Relaxed structures: amorphous Si77Al23 oxynitride with 51% N

A learned potential made each cell by melting and quenching, and DFT then relaxed it at 0 K.

A cell of the glass, with its volume free (Al9N29O28Si29), relaxed in r2SCAN+rVV10:
95
Lattice="10.4505 0 0 0 10.4505 0 0 0 10.4505" pbc="T T T"
Si 8.662 5.73 0.07
Si 4.971 2.378 0.278
N 4.592 0.752 0.456
N 10.28 5.432 0.471
O 7.766 10.394 0.594
Al 5.69 9.655 0.846
O 7.975 2.476 1.127
Al 1.193 2.443 1.346
O 1.237 8.66 1.293
O 7.784 5.664 1.4
O 5.959 8.077 1.401
N 2.415 3.872 1.484
O 5.167 3.325 1.561
O 1.194 0.815 1.702
Al 0.904 5.047 1.94
Si 7.614 0.875 1.964
O 10.431 3.367 2.244
Si 1.157 9.783 2.404
N 6.162 0.375 2.518
Si 8.896 2.955 2.582
O 3.81 6.411 2.575
Al 3.864 3.623 2.728
Al 5.409 7.161 2.716
Si 7.791 5.626 3.022
N 8.764 1.356 3.124
O 3.711 1.782 3.15
O 10.175 9.693 3.194
O 6.307 5.847 3.456
N 1.221 6.006 3.457
O 8.944 6.721 3.48
O 2.338 9.763 3.484
N 8.34 4.1 3.633
Si 5.178 1.095 3.657
Si 2.933 6.131 3.897
O 5.6 8.244 4.067
Si 9.74 0.435 4.204
Al 2.692 0.782 4.3
O 5.816 2.46 4.337
N 3.435 4.488 4.349
Si 10.295 6.45 4.35
O 0.723 1.241 4.595
N 4.481 0.073 4.944
N 3.167 7.528 5.005
Si 4.527 8.649 5.122
N 0.258 7.93 5.198
Si 8.746 3.942 5.364
O 2.684 1.981 5.574
N 9.815 5.287 5.552
N 9.012 10.213 5.628
Si 3.13 3.586 5.766
Si 6.073 2.869 5.9
Si 9.388 8.636 5.937
N 9.437 2.505 6.008
Si 1.815 7.877 5.977
Si 0.753 2.238 6.072
O 7.246 3.973 6.057
N 1.525 3.799 6.401
Si 5.19 0.193 6.587
N 6.499 1.341 6.649
N 4.629 3.398 6.739
O 2.144 9.358 6.665
Si 0.559 5.146 6.766
N 5.081 8.94 6.752
Al 8.352 1.075 6.901
O 8.659 7.596 6.888
N 1.592 6.489 6.971
N 0.947 1.196 7.421
Si 2.285 0.21 7.686
N 4.07 0.855 7.824
O 10.172 4.816 8.148
Si 4.742 2.534 8.231
O 6.445 7.177 8.24
O 3.828 7.043 8.331
Si 7.898 7.877 8.346
Si 5.09 8.065 8.26
N 8.012 9.559 8.384
Si 2.28 6.662 8.544
N 8.759 1.68 8.945
Al 0.25 1.521 9.064
O 1.286 7.735 9.179
N 2.326 10.302 9.338
N 6.129 2.509 9.392
N 2.088 5.195 9.375
N 5.064 9.161 9.521
Si 4.009 10.442 9.525
Si 8.591 0.028 9.589
N 3.799 2.974 9.576
Si 0.455 4.656 9.569
O 8.584 7.056 9.588
Si 7.735 2.833 9.746
O 8.15 4.374 9.689
O 10.223 10.344 9.892
N 0.923 2.973 9.99
Al 1.146 9.144 10.109
Si 2.575 3.833 10.193

A cell of the glass, with its volume free (Al9N31O31Si32), relaxed in r2SCAN+rVV10:
103
Lattice="10.5436 0 0 0 10.5436 0 0 0 10.5436" pbc="T T T"
O 3.796 5.494 0.025
O 0.556 6.167 0.144
O 8.329 6.232 0.193
O 1.076 8.985 0.214
Si 1.964 10.293 0.254
N 8.997 1.52 0.399
N 4.982 0.428 0.453
N 5.913 6.929 0.5
O 0.945 1.038 0.746
Si 1.629 2.648 0.766
Al 6.745 10.349 0.828
Si 7.677 2.455 1.008
Si 7.464 7.253 1.193
O 7.58 8.855 1.174
N 0.456 3.761 1.302
Si 4.539 6.348 1.294
O 3.053 2.314 1.411
Si 9.957 0.808 1.541
O 3.403 7.401 1.646
O 2.884 10.209 1.676
Si 4.042 1.019 1.761
O 8.356 3.666 1.887
O 9.985 9.825 1.936
N 7 1.259 2.058
Si 9.839 3.379 2.502
O 5.169 5.728 2.749
N 7.81 6.602 2.694
Al 3.484 8.726 2.71
N 10.18 1.75 2.913
N 0.593 7.634 3.074
O 5.165 9.021 3.114
N 4.53 1.305 3.329
Si 10.457 9.103 3.325
Si 6.241 1.169 3.621
Si 6.481 6.108 3.684
O 9.843 3.994 3.947
Si 8.408 7.491 4.099
O 2.938 8.605 4.311
N 9.055 9.044 4.324
N 0.898 10.213 4.264
Si 0.385 1.261 4.379
Si 0.563 6.711 4.445
O 6.652 2.386 4.645
Si 5.867 8.941 4.591
O 1.696 2.139 4.733
N 6.778 7.512 4.695
N 6.795 10.414 4.652
Al 3.5 2.044 4.791
N 7.08 4.874 4.85
O 1.604 5.516 4.804
N 9.466 6.332 4.791
Si 8.887 4.753 4.989
O 4.336 3.603 5.212
Si 1.849 9.217 5.267
O 9.447 1.063 5.447
Si 5.951 3.608 5.414
Si 8.339 10.17 5.406
O 0.818 7.984 5.78
O 4.205 0.981 5.966
N 4.95 8.797 6.063
O 5.347 6.074 6.31
Al 2.301 5.314 6.392
N 9.269 3.963 6.461
O 2.928 6.971 6.572
O 2.505 9.74 6.698
Si 4.169 10.153 6.743
Si 4.51 7.327 6.819
Al 9.222 2.182 6.944
Al 6.913 5.587 6.899
N 8.115 9.54 7.025
O 6.295 3.799 7.076
O 0.742 5.669 7.311
N 8.553 6.406 7.263
O 2.315 2.463 7.42
Al 1.211 7.509 7.476
Si 9.714 5.186 7.564
N 7.707 1.833 7.92
Si 8.668 7.989 7.901
O 3.218 4.973 8.03
N 10.37 1.356 8.224
N 5.105 10.256 8.219
Si 6.801 9.764 8.257
Si 1.398 1.741 8.542
Si 6.463 2.783 8.529
N 4.668 7.201 8.543
Al 3.313 3.339 8.598
N 10.242 8.048 8.584
O 6.759 5.531 8.843
N 7.169 8.162 8.777
N 4.826 2.387 8.903
N 2.128 7.335 9.049
Al 8.807 1.073 9.193
N 9.56 4.545 9.201
Si 3.382 6.279 9.155
Si 4.43 0.782 9.413
Si 6.106 7.025 9.359
N 2.613 0.625 9.455
O 7.383 10.532 9.64
N 1.657 3.297 9.723
Si 7.974 4.892 9.877
Si 0.728 7.617 9.897
N 7.099 3.415 10.167
Si 0.36 4.596 10.301

A cell of the glass, with its volume free (Al9N31O29Si31), relaxed in r2SCAN+rVV10:
100
Lattice="10.3459 0 0 0 10.3459 0 0 0 10.3459" pbc="T T T"
Al 4.335 0.618 0.099
O 5.173 2.176 0.112
O 1.069 3.16 0.32
O 6.709 0.142 0.419
Si 9.768 3.289 0.479
N 9.295 1.618 0.673
N 4.512 6.742 0.652
O 4.484 9.256 0.834
Si 4.269 5.088 0.888
N 1.949 7.717 0.939
Si 6.282 9.039 0.88
Si 1.54 5.941 1.09
O 5.465 4.25 1.496
Si 3.614 7.974 1.487
N 2.781 4.998 1.815
O 0.166 5.945 1.827
Al 5.52 2.499 1.878
O 4.189 1.235 1.984
N 9.103 3.72 2.007
O 9.211 9.203 1.977
O 1.858 10.302 1.963
Si 8.593 2.067 2.177
Al 0.593 9.155 2.286
N 6.585 8.457 2.43
O 7.039 1.881 2.452
Si 2.817 0.944 2.81
Al 9.189 5.352 2.776
N 2.002 2.463 3.139
Si 8.201 8.643 3.144
Si 2.836 3.982 3.219
N 3.816 7.95 3.153
O 9.631 1.512 3.469
O 4.432 3.51 3.486
N 8.6 7.002 3.49
Si 5.501 7.651 3.539
N 6.07 5.983 3.745
Si 0.588 2.341 4.106
N 0.489 8.993 4.069
N 3.194 0.284 4.348
Si 5.498 4.468 4.329
O 0.516 3.91 4.54
O 2.728 4.966 4.531
O 6.667 3.361 4.559
Si 7.613 6.224 4.572
Si 3.654 8.961 4.639
N 8.011 9.574 4.643
N 8.658 4.845 4.785
N 5.352 8.628 4.977
Al 9.749 10.233 4.962
Si 0.921 8.107 5.39
N 0.843 1.367 5.548
Si 10.212 5.047 5.509
O 0.458 6.527 5.519
Si 7.859 3.465 5.646
Si 2.604 1.187 5.715
Si 6.6 9.64 5.703
O 3.044 2.791 5.838
N 2.558 8.284 5.813
N 4.957 4.82 5.926
O 8.902 2.299 5.969
Si 3.33 4.398 5.963
O 7.13 6.553 6.077
N 5.989 0.728 6.254
O 10.213 8.974 6.518
Si 6.223 5.41 6.921
Al 0.013 2.357 7.011
O 10.316 4.433 7.034
N 3.206 0.423 7.095
N 7.378 4.136 7.13
O 2.694 5.244 7.2
O 7.051 8.927 7.308
Si 4.829 0.986 7.382
Al 2.873 9.015 7.455
O 4.773 2.572 7.9
Si 9.789 8.648 8.142
N 5.952 6.423 8.221
O 1.998 3.198 8.347
N 8.989 7.1 8.289
Si 7.287 7.585 8.312
N 0.253 1.476 8.596
Al 9.841 5.462 8.553
O 1.101 8.504 8.579
N 7.798 1.688 8.68
Si 7.734 3.369 8.672
Si 2.518 4.68 8.714
O 5.14 0.156 8.801
N 3.526 7.896 8.789
Al 6.977 10.306 8.887
N 8.895 9.695 9.065
Si 5.073 3.284 9.303
Si 9.186 0.981 9.418
O 6.475 4.038 9.444
N 9.126 4.08 9.447
Si 5.02 7.25 9.391
Si 1.564 2.074 9.481
Si 2.044 7.543 9.519
N 3.904 4.486 9.647
N 1.425 5.843 9.553
N 6.462 8.174 9.754
O 2.715 1.085 9.944

A cell of the glass, with its volume free (Al10N32O31Si32), relaxed in r2SCAN+rVV10:
105
Lattice="10.63 0 0 0 10.63 0 0 0 10.63" pbc="T T T"
O 3.313 5.03 0.041
Si 3.371 6.661 0.167
Si 0.61 8.182 0.169
O 9.928 4.15 0.262
N 9.937 7.12 0.287
O 6.583 0.575 0.362
N 0.048 9.713 0.435
Si 6.093 9.659 0.501
Si 0.315 0.73 0.553
Al 2.496 2.653 0.71
O 7.773 2.834 0.743
O 7.322 8.661 0.739
O 1.858 1.074 0.767
N 7.836 6.021 0.841
O 4.756 7.1 0.884
N 1.974 7.347 0.859
Si 8.509 7.608 1.127
N 4.225 2.032 1.408
Si 9.254 3.152 1.413
Al 6.139 6.054 1.416
O 5.53 4.447 1.584
N 9.878 1.54 1.739
O 1.597 3.554 1.918
N 5.175 9.746 2.093
Si 4.7 3.357 2.281
Si 4.199 0.631 2.43
Si 1.82 6.991 2.516
O 7.753 10.608 2.535
N 8.927 7.995 2.747
N 9.473 4.093 2.842
O 0.785 5.811 2.88
Si 0.608 4.173 3.046
O 3.352 6.478 2.959
N 6.177 6.963 2.969
Al 4.636 7.881 2.978
Si 9.124 0.691 3.079
N 1.348 8.511 3.143
N 2.778 0.514 3.31
Si 6.44 10.203 3.365
Si 10.297 8.614 3.591
O 5.476 0.956 3.681
Si 7.524 7.532 3.7
N 3.999 3.442 3.8
Si 2.352 9.658 4.036
N 10.024 10.243 4.038
O 7.071 3.75 4.121
O 8.458 1.583 4.231
Si 8.489 4.633 4.175
Al 2.482 2.159 4.329
Al 3.534 5.23 4.322
N 1.026 3.329 4.49
N 3.728 8.693 4.509
N 6.876 9.007 4.514
N 8.214 6.249 4.687
Al 5.021 2.27 5.032
O 2.082 5.769 5.083
N 10.455 7.794 5.07
Si 7.774 2.654 5.2
O 4.886 5.537 5.304
O 1.565 10.079 5.418
N 9.058 3.728 5.594
Si 0.001 10.516 5.673
N 3.485 1.784 5.806
Si 1.086 6.805 5.764
Si 0.002 3.074 5.865
Si 9.23 6.931 5.865
O 0.003 1.468 5.976
N 6.51 2.018 6.076
Si 3.606 8.456 6.206
Al 6.471 8.608 6.23
N 10.44 5.992 6.611
Si 5.115 5.785 6.847
N 2.166 7.672 6.777
N 5.032 7.634 6.935
N 8.081 7.709 6.997
O 3.734 9.852 7.027
N 9.961 9.899 7.101
Si 3.502 0.847 7.172
O 6.666 5.383 7.227
O 6.981 10.095 7.208
Si 6.445 1.221 7.577
N 0.428 3.452 7.568
Si 8.489 9.35 7.636
O 4.059 4.951 7.761
O 2.11 1.096 7.985
O 4.883 1.168 8.029
Si 10.492 5.04 7.98
Si 7.602 6.339 8.165
Si 1.976 7.349 8.402
Si 1.059 2.172 8.639
N 7.478 1.872 8.684
O 1.326 5.735 8.685
N 9.009 5.507 8.808
Al 5.077 7.943 8.888
Al 2.878 4.68 9.008
O 0.907 8.37 9.117
Al 10.333 10.072 9.074
O 6.562 7.033 9.163
N 3.419 7.245 9.213
O 8.67 9.416 9.206
N 10.598 1.246 9.544
O 2.139 3.118 9.574
O 5.217 9.368 9.841
Si 7.326 1.756 10.264
Si 9.185 5.598 10.55

A cell of the glass, with its volume free (Al9N31O29Si31), relaxed in r2SCAN+rVV10:
100
Lattice="10.5863 0 0 0 10.5863 0 0 0 10.5863" pbc="T T T"
N 3.333 0.003 0.03
N 4.674 2.421 0.107
Si 7.683 4.358 0.085
Si 9.018 7.112 0.107
Si 4.589 4.097 0.216
O 8.062 8.446 0.171
Al 6.372 1.745 0.286
O 2.04 2.511 0.392
N 0.717 4.78 0.489
N 6.121 10.481 0.588
Si 2.162 5.76 0.682
N 6.114 4.662 0.931
O 3.41 4.767 1.098
Si 4.502 10.164 1.135
N 8.869 3.911 1.28
O 4.169 8.561 1.276
Si 10.106 5.007 1.661
N 9.461 6.61 1.717
O 7.05 2.043 2.013
N 2.016 6.802 1.987
Si 3.04 8.107 2.348
O 10.195 9.419 2.312
N 4.317 0.584 2.562
Si 8.258 3.029 2.58
Si 6.151 4.853 2.569
O 2.179 9.378 2.886
Al 6.02 0.974 3.025
O 0.338 4.509 3.087
Al 9.659 7.902 3.11
Si 0.764 10.186 3.153
O 7.409 4.274 3.345
N 1.358 1.214 3.405
O 9.315 2.34 3.52
N 4.831 4.986 3.536
Al 1.361 5.925 3.469
O 4.074 7.663 3.53
Si 3.083 1.127 3.66
O 6.969 10.395 3.776
O 3.226 2.807 3.922
Al 0.352 2.764 4.092
O 0.363 7.121 4.244
O 5.761 2.333 4.28
Si 4.54 3.537 4.435
Si 4.099 6.33 4.392
N 8.267 8.045 4.436
O 0.239 9.765 4.634
O 2.584 5.754 4.696
Si 7.429 9.424 4.93
N 3.56 0.474 5.256
O 8.96 5.666 5.335
O 7.821 3.207 5.776
N 5.014 6.668 5.751
Si 8.804 7.224 5.838
Si 6.337 2.67 5.891
N 0.1 3.498 5.859
Al 1.205 7.29 5.89
N 5.064 3.802 6.027
N 2.677 8.376 5.955
Si 9.102 4.168 6.076
N 5.971 9.205 6.055
Si 10.205 9.897 6.103
N 8.503 10.247 6.076
Si 4.923 0.096 6.322
Si 2.488 10.082 6.281
O 10.17 8.212 6.4
Si 4.304 8.102 6.6
N 6.183 1.208 6.718
Si 5.107 5.324 6.843
N 0.933 0.204 6.856
Si 7.607 0.376 7.346
O 3.556 5.538 7.285
N 7.838 7.255 7.286
Al 0.427 4.66 7.438
N 1.034 6.36 7.446
N 3.872 9.92 7.442
Si 6.613 8.421 7.607
N 9.146 4.672 7.695
O 6.418 5.136 7.783
O 8.631 1.446 7.922
Al 1.011 1.796 7.969
O 5.175 7.753 8.04
Si 7.916 5.722 8.175
N 7.126 9.771 8.53
N 1.674 3.849 8.572
O 2.562 1.292 8.727
Si 2.873 5.128 8.665
O 1.662 8.799 8.794
Si 1.124 7.283 8.89
Al 2.852 10.011 8.995
O 4.291 4.588 9.316
N 10.449 2.291 9.43
Si 8.831 1.896 9.477
N 2.376 6.388 9.719
O 10.298 7.382 9.733
N 7.483 2.878 9.879
N 8.075 5.843 9.905
Si 0.957 3.381 10.114
Si 3.21 1.632 10.291
Si 7.434 9.856 10.264
O 8.49 0.533 10.37
